Relaxed crystal structures

Fe3Pt5 (Ibam), relaxed in r2SCAN:
{"group": "Ibam", "cell": {"a": 5.435, "b": 10.846, "c": 7.816}, "sites": [["Fe", "4a", 0, 0, 0.25], ["Fe", "8j", 0.2296, 0.3645, 0], ["Pt", "4b", 0.5, 0, 0.25], ["Pt", "8g", 0, 0.2449, 0.25], ["Pt", "8j", 0.2263, 0.1112, 0]]}

Fe8Pt (I4/mmm), relaxed in r2SCAN:
{"group": "I4/mmm", "cell": {"a": 8.713, "c": 2.902}, "sites": [["Fe", "8h", 0.3283, 0.3283, 0], ["Fe", "8i", 0.3356, 0, 0], ["Pt", "2a", 0, 0, 0]]}

Fe5Pt4 (I4/mmm), relaxed in r2SCAN:
{"group": "I4/mmm", "cell": {"a": 8.21, "c": 3.683}, "sites": [["Fe", "2a", 0, 0, 0], ["Fe", "8h", 0.3328, 0.3328, 0], ["Pt", "8i", 0.321, 0, 0]]}
